Relaxed structures: Pnma GeS(100) on Pbcn CaB2O4(101)

7 cells of GeS(100) on 2 of CaB2O4(101), with [02-1] along [010]; the film is strained by +2.2% and −1.2% in the plane and −0.1% along its normal. The learned potential PET-MAD placed the film on the substrate, for up to three pairs of terminations. DFT then relaxed up to 6 Å on each side of the interface, with the rest of the substrate held and the rest of the film rigid, and the same atoms of each slab alone.

The interface (56 B, 28 Ca, 70 Ge, 112 O and 70 S atoms), relaxed in r2SCAN+rVV10:
336
Lattice="-8.5528 0 0 -4.2764 -13.1272 0 0 0 60.48" pbc="T T F"
O -9.167 -6.912 7.887
O -4.89 -6.912 7.887
B -7.829 -7.209 8.1
B -3.553 -7.209 8.1
O -7.387 -8.444 8.181
O -3.111 -8.444 8.181
O -7.035 -6.053 8.316
O -2.758 -6.053 8.316
B -9.944 -6.099 8.645
B -5.668 -6.099 8.645
O -5.235 -2.638 8.952
O -0.959 -2.638 8.952
Ca -7.574 -3.892 9.264
Ca -3.297 -3.892 9.264
Ca -11.653 -10.138 9.447
Ca -7.377 -10.138 9.447
O -9.535 -5.292 9.644
O -5.259 -5.292 9.644
B -5.651 -1.584 9.599
B -1.375 -1.584 9.599
O -7.04 -1.441 9.807
O -2.764 -1.441 9.807
B -7.796 -0.334 10.125
B -3.52 -0.334 10.125
O -4.899 -0.549 10.192
O -0.623 -0.549 10.192
O -11.633 -12.232 10.406
O -7.356 -12.232 10.406
O -9.613 -9.965 10.483
O -5.337 -9.965 10.483
B -9.222 -8.819 11.053
B -4.946 -8.819 11.053
O -7.842 -8.668 11.179
O -3.566 -8.668 11.179
O -9.981 -7.775 11.52
O -5.705 -7.775 11.52
O -7.57 -3.937 11.552
O -3.293 -3.937 11.552
B -7.083 -7.628 11.693
B -2.807 -7.628 11.693
Ca -9.729 -11.9 11.874
Ca -5.452 -11.9 11.874
Ca -9.527 -5.275 11.9
Ca -5.25 -5.275 11.9
O -7.518 -6.564 12.33
O -3.242 -6.564 12.33
B -7.132 -2.947 12.305
B -2.856 -2.947 12.305
O -5.75 -2.86 12.525
O -1.473 -2.86 12.525
B -4.995 -1.771 12.919
B -0.718 -1.771 12.919
O -7.888 -1.982 12.964
O -3.612 -1.982 12.964
O -11.684 -11.434 13.195
O -7.407 -11.434 13.195
O -5.433 -0.576 13.293
O -1.157 -0.576 13.293
B -7.838 -10.258 13.629
B -3.561 -10.258 13.629
O -9.224 -10.039 13.596
O -4.948 -10.039 13.596
O -11.362 -9.167 14.054
O -7.086 -9.167 14.054
O -9.54 -5.409 14.243
O -5.264 -5.409 14.243
B -9.976 -9.071 14.253
B -5.699 -9.071 14.253
Ca -7.577 -6.741 14.624
Ca -3.301 -6.741 14.624
Ca -7.39 -0.177 14.624
Ca -3.114 -0.177 14.624
O -9.54 -8.073 15.004
O -5.264 -8.073 15.004
B -9.976 -4.411 14.995
B -5.699 -4.411 14.995
O -7.086 -4.315 15.193
O -2.809 -4.315 15.193
B -7.838 -3.224 15.618
B -3.561 -3.224 15.618
O -9.224 -3.443 15.651
O -4.948 -3.443 15.651
O -9.704 -12.862 15.936
O -5.427 -12.862 15.936
O -7.402 -2.039 16.013
O -3.126 -2.039 16.013
B -9.268 -11.677 16.331
B -4.992 -11.677 16.331
O -12.158 -11.459 16.298
O -7.882 -11.459 16.298
O -10.02 -10.586 16.756
O -5.743 -10.586 16.756
O -7.565 -6.828 16.945
O -3.289 -6.828 16.945
B -11.406 -10.49 16.954
B -7.13 -10.49 16.954
Ca -9.528 -8.16 17.325
Ca -5.252 -8.16 17.325
Ca -5.439 -1.597 17.325
Ca -1.163 -1.597 17.325
O -7.565 -9.492 17.706
O -3.289 -9.492 17.706
B -7.13 -5.83 17.696
B -2.853 -5.83 17.696
O -10.02 -5.734 17.895
O -5.743 -5.734 17.895
B -9.268 -4.644 18.32
B -4.992 -4.644 18.32
O -7.882 -4.862 18.353
O -3.605 -4.862 18.353
O -7.402 -1.154 18.638
O -3.126 -1.154 18.638
O -5.427 -3.458 18.715
O -1.151 -3.458 18.715
B -12.114 -13.096 19.033
B -7.838 -13.096 19.033
O -9.224 -12.878 19
O -4.948 -12.878 19
O -11.362 -12.005 19.458
O -7.086 -12.005 19.458
O -9.54 -8.247 19.647
O -5.264 -8.247 19.647
B -9.976 -11.909 19.656
B -5.699 -11.909 19.656
Ca -7.577 -9.579 20.027
Ca -3.301 -9.579 20.027
Ca -7.39 -3.016 20.027
Ca -3.114 -3.016 20.027
O -9.54 -10.911 20.408
O -5.264 -10.911 20.408
B -9.976 -7.249 20.398
B -5.699 -7.249 20.398
O -7.086 -7.153 20.597
O -2.809 -7.153 20.597
B -7.838 -6.063 21.022
B -3.561 -6.063 21.022
O -9.224 -6.281 21.055
O -4.948 -6.281 21.055
O -7.401 -4.885 21.438
O -3.128 -4.885 21.447
O -5.443 -2.611 21.362
O -1.167 -2.615 21.362
B -5.006 -1.413 21.721
B -0.729 -1.417 21.721
O -7.897 -1.202 21.677
O -3.622 -1.2 21.671
O -5.76 -0.315 22.105
O -1.483 -0.318 22.098
O -7.562 -9.661 22.34
O -3.273 -9.663 22.345
B -7.142 -0.23 22.328
B -2.866 -0.229 22.32
Ca -9.517 -11.041 22.717
Ca -5.246 -11.044 22.701
Ca -9.74 -4.445 22.769
Ca -5.448 -4.442 22.758
B -7.121 -8.623 23.023
O -11.854 -12.362 23.079
O -7.574 -12.36 23.069
B -2.841 -8.639 23.054
O -5.737 -8.476 23.174
O -10.013 -8.513 23.259
O -7.872 -7.625 23.647
O -3.595 -7.634 23.662
B -4.983 -7.463 23.732
B -9.259 -7.469 23.754
O -7.392 -4.068 24.116
O -3.108 -4.093 24.182
O -9.661 -6.319 24.314
O -5.383 -6.31 24.289
B -7.836 -2.853 24.442
O -9.219 -2.664 24.389
O -4.943 -2.684 24.435
B -3.561 -2.876 24.49
O -7.081 -1.754 24.777
O -2.806 -1.767 24.803
O -5.334 -11.185 24.948
O -9.537 -11.178 24.967
B -5.69 -1.641 25.014
B -1.412 -1.647 25.006
Ca -7.403 -5.961 25.335
Ca -11.865 -12.517 25.394
Ca -7.556 -12.523 25.401
Ca -3.135 -5.996 25.418
B -5.756 -10.098 25.575
B -10.005 -10.171 25.68
O -5.27 -0.593 25.664
O -0.984 -0.61 25.668
O -11.418 -10.105 25.806
O -7.123 -10.025 25.865
O -4.979 -9.009 25.92
B -3.622 -8.979 26.111
O -9.278 -9.169 26.277
B -7.909 -8.957 26.3
O -3.072 -7.861 26.61
O -7.453 -7.74 26.62
Ge -4.419 -4.875 28.445
Ge -10.875 -8.506 28.463
S -6.778 -4.656 28.47
Ge -1.413 -2.888 28.461
Ge -6.941 -1.136 28.581
Ge -8.222 -12.244 28.668
Ge -7.447 -7.16 28.738
S -9.922 -6.351 28.679
S -3.79 -2.557 28.743
Ge -5.281 -10.376 28.794
S -10.575 -11.957 28.859
S -0.747 -0.641 28.919
S -4.721 -8.085 29.117
S -7.623 -9.988 29.15
S -9.546 -3.575 30.727
S -4.152 -5.311 30.78
S -7.831 -12.913 30.913
Ge -7.191 -4.092 30.903
S -6.535 -1.752 30.851
S -4.795 -10.991 31.046
Ge -10.303 -5.866 31.011
Ge -4.161 -2.121 31.129
S -10.352 -9.1 31.18
Ge -10.947 -11.361 31.302
S -7.332 -7.162 31.342
Ge -1.165 -0.179 31.262
Ge -4.942 -7.551 31.45
Ge -8.043 -9.44 31.606
Ge -8.793 -11.496 33.951
Ge -5.739 -9.621 33.951
Ge -2.684 -7.745 33.951
Ge -8.182 -5.87 33.951
Ge -5.128 -3.995 33.951
Ge -2.073 -2.119 33.951
Ge -7.571 -0.244 33.951
S -6.414 -11.918 34.241
S -3.36 -10.043 34.241
S -8.858 -8.168 34.241
S -5.803 -6.293 34.241
S -2.749 -4.417 34.241
S -8.247 -2.542 34.241
S -5.192 -0.667 34.241
S -12.221 -12.858 36.306
S -9.166 -10.983 36.306
S -6.112 -9.108 36.306
S -3.057 -7.233 36.306
S -8.555 -5.357 36.306
S -5.501 -3.482 36.306
S -2.446 -1.607 36.306
Ge -6.05 -12.437 36.597
Ge -11.548 -10.561 36.597
Ge -8.493 -8.686 36.597
Ge -5.439 -6.811 36.597
Ge -2.384 -4.935 36.597
Ge -7.882 -3.06 36.597
Ge -4.828 -1.185 36.597
Ge -8.212 -12.446 39.202
Ge -5.158 -10.571 39.202
Ge -10.656 -8.695 39.202
Ge -7.601 -6.82 39.202
Ge -4.547 -4.945 39.202
Ge -1.492 -3.069 39.202
Ge -6.99 -1.194 39.202
S -10.591 -12.028 39.501
S -7.536 -10.152 39.501
S -4.481 -8.277 39.501
S -9.98 -6.402 39.501
S -6.925 -4.526 39.501
S -3.871 -2.651 39.501
S -0.816 -0.776 39.501
S -7.841 -12.964 41.555
S -4.786 -11.088 41.555
S -10.285 -9.213 41.555
S -7.23 -7.338 41.555
S -4.175 -5.462 41.555
S -9.674 -3.587 41.555
S -6.619 -1.712 41.555
Ge -10.957 -11.509 41.853
Ge -7.903 -9.633 41.853
Ge -4.848 -7.758 41.853
Ge -10.346 -5.883 41.853
Ge -7.292 -4.008 41.853
Ge -4.237 -2.132 41.853
Ge -1.182 -0.257 41.853
Ge -8.793 -11.496 44.465
Ge -5.739 -9.621 44.465
Ge -2.684 -7.745 44.465
Ge -8.182 -5.87 44.465
Ge -5.128 -3.995 44.465
Ge -2.073 -2.119 44.465
Ge -7.571 -0.244 44.465
S -6.414 -11.918 44.755
S -3.36 -10.043 44.755
S -8.858 -8.168 44.755
S -5.803 -6.293 44.755
S -2.749 -4.417 44.755
S -8.247 -2.542 44.755
S -5.192 -0.667 44.755
S -12.221 -12.858 46.82
S -9.166 -10.983 46.82
S -6.112 -9.108 46.82
S -3.057 -7.233 46.82
S -8.555 -5.357 46.82
S -5.501 -3.482 46.82
S -2.446 -1.607 46.82
Ge -6.05 -12.437 47.111
Ge -11.548 -10.561 47.111
Ge -8.493 -8.686 47.111
Ge -5.439 -6.811 47.111
Ge -2.384 -4.935 47.111
Ge -7.882 -3.06 47.111
Ge -4.828 -1.185 47.111
Ge -8.132 -12.471 49.81
Ge -5.078 -10.596 49.81
Ge -10.576 -8.72 49.81
Ge -7.521 -6.845 49.81
Ge -4.467 -4.97 49.81
Ge -1.412 -3.094 49.81
Ge -6.91 -1.219 49.81
S -10.511 -12.052 50.116
S -7.457 -10.177 50.116
S -4.402 -8.301 50.116
S -9.9 -6.426 50.116
S -6.846 -4.551 50.116
S -3.791 -2.675 50.116
S -0.737 -0.8 50.116
S -7.759 -13.005 52.138
S -4.704 -11.13 52.138
S -10.203 -9.254 52.138
S -7.148 -7.379 52.138
S -4.093 -5.504 52.138
S -9.592 -3.628 52.138
S -6.537 -1.753 52.138
Ge -10.88 -11.551 52.453
Ge -7.825 -9.675 52.453
Ge -4.771 -7.8 52.453
Ge -10.269 -5.925 52.453
Ge -7.214 -4.049 52.453
Ge -4.16 -2.174 52.453
Ge -1.105 -0.299 52.453

The strained slab of Pnma GeS(100) alone (70 Ge and 70 S atoms), relaxed in r2SCAN+rVV10:
140
Lattice="-8.5528 0 0 -4.2764 -13.1272 0 0 0 38.4" pbc="T T F"
Ge -8.149 -12.426 7.308
Ge -5.094 -10.553 7.31
Ge -10.592 -8.677 7.309
Ge -7.538 -6.802 7.309
Ge -4.483 -4.926 7.309
Ge -1.429 -3.05 7.31
Ge -6.927 -1.174 7.309
S -10.521 -12.007 7.598
S -7.466 -10.132 7.599
S -4.411 -8.258 7.601
S -9.91 -6.383 7.599
S -6.855 -4.508 7.6
S -3.801 -2.631 7.599
S -0.747 -0.756 7.599
S -7.782 -12.935 9.64
S -4.727 -11.059 9.643
S -10.223 -9.184 9.641
S -7.171 -7.308 9.641
S -4.117 -5.433 9.641
S -9.614 -3.56 9.641
S -6.561 -1.682 9.642
Ge -10.902 -11.478 9.936
Ge -7.846 -9.604 9.938
Ge -4.794 -7.728 9.938
Ge -10.292 -5.855 9.937
Ge -7.236 -3.977 9.938
Ge -4.184 -2.103 9.937
Ge -1.128 -0.227 9.937
Ge -8.801 -11.461 12.627
Ge -5.747 -9.586 12.627
Ge -2.692 -7.71 12.627
Ge -8.19 -5.835 12.627
Ge -5.136 -3.96 12.627
Ge -2.081 -2.085 12.627
Ge -7.579 -0.209 12.627
S -6.422 -11.884 12.917
S -3.368 -10.008 12.917
S -8.866 -8.133 12.917
S -5.811 -6.258 12.917
S -2.757 -4.382 12.917
S -8.255 -2.507 12.917
S -5.2 -0.632 12.917
S -12.229 -12.824 14.982
S -9.174 -10.948 14.982
S -6.12 -9.073 14.982
S -3.065 -7.198 14.982
S -8.563 -5.322 14.982
S -5.509 -3.447 14.982
S -2.454 -1.572 14.982
Ge -6.058 -12.402 15.274
Ge -11.556 -10.527 15.274
Ge -8.501 -8.651 15.274
Ge -5.447 -6.776 15.274
Ge -2.392 -4.901 15.274
Ge -7.89 -3.025 15.274
Ge -4.836 -1.15 15.274
Ge -8.22 -12.411 17.879
Ge -5.166 -10.536 17.879
Ge -10.664 -8.66 17.879
Ge -7.609 -6.785 17.879
Ge -4.555 -4.91 17.879
Ge -1.5 -3.034 17.879
Ge -6.998 -1.159 17.879
S -10.599 -11.993 18.178
S -7.544 -10.117 18.178
S -4.49 -8.242 18.178
S -9.988 -6.367 18.178
S -6.933 -4.492 18.178
S -3.879 -2.616 18.178
S -0.824 -0.741 18.178
S -7.849 -12.929 20.232
S -4.795 -11.054 20.232
S -10.293 -9.178 20.232
S -7.238 -7.303 20.232
S -4.184 -5.428 20.232
S -9.682 -3.552 20.232
S -6.627 -1.677 20.232
Ge -10.965 -11.474 20.53
Ge -7.911 -9.599 20.53
Ge -4.856 -7.723 20.53
Ge -10.354 -5.848 20.53
Ge -7.3 -3.973 20.53
Ge -4.245 -2.097 20.53
Ge -1.191 -0.222 20.53
Ge -8.801 -11.461 23.141
Ge -5.747 -9.586 23.141
Ge -2.692 -7.71 23.141
Ge -8.19 -5.835 23.141
Ge -5.136 -3.96 23.141
Ge -2.081 -2.085 23.141
Ge -7.579 -0.209 23.141
S -6.422 -11.884 23.431
S -3.368 -10.008 23.431
S -8.866 -8.133 23.431
S -5.811 -6.258 23.431
S -2.757 -4.382 23.431
S -8.255 -2.507 23.431
S -5.2 -0.632 23.431
S -12.229 -12.824 25.496
S -9.174 -10.948 25.496
S -6.12 -9.073 25.496
S -3.065 -7.198 25.496
S -8.563 -5.322 25.496
S -5.509 -3.447 25.496
S -2.454 -1.572 25.496
Ge -6.058 -12.402 25.787
Ge -11.556 -10.527 25.787
Ge -8.501 -8.651 25.787
Ge -5.447 -6.776 25.787
Ge -2.392 -4.901 25.787
Ge -7.89 -3.025 25.787
Ge -4.836 -1.15 25.787
Ge -8.14 -12.436 28.486
Ge -5.086 -10.561 28.486
Ge -10.584 -8.686 28.486
Ge -7.529 -6.81 28.486
Ge -4.475 -4.935 28.486
Ge -1.42 -3.06 28.486
Ge -6.918 -1.184 28.486
S -10.519 -12.017 28.793
S -7.465 -10.142 28.793
S -4.41 -8.267 28.793
S -9.909 -6.391 28.793
S -6.854 -4.516 28.793
S -3.799 -2.641 28.793
S -0.745 -0.765 28.793
S -7.767 -12.97 30.815
S -4.712 -11.095 30.815
S -10.211 -9.219 30.815
S -7.156 -7.344 30.815
S -4.101 -5.469 30.815
S -9.6 -3.594 30.815
S -6.545 -1.718 30.815
Ge -10.888 -11.516 31.129
Ge -7.833 -9.641 31.129
Ge -4.779 -7.765 31.129
Ge -10.277 -5.89 31.129
Ge -7.222 -4.015 31.129
Ge -4.168 -2.139 31.129
Ge -1.113 -0.264 31.129
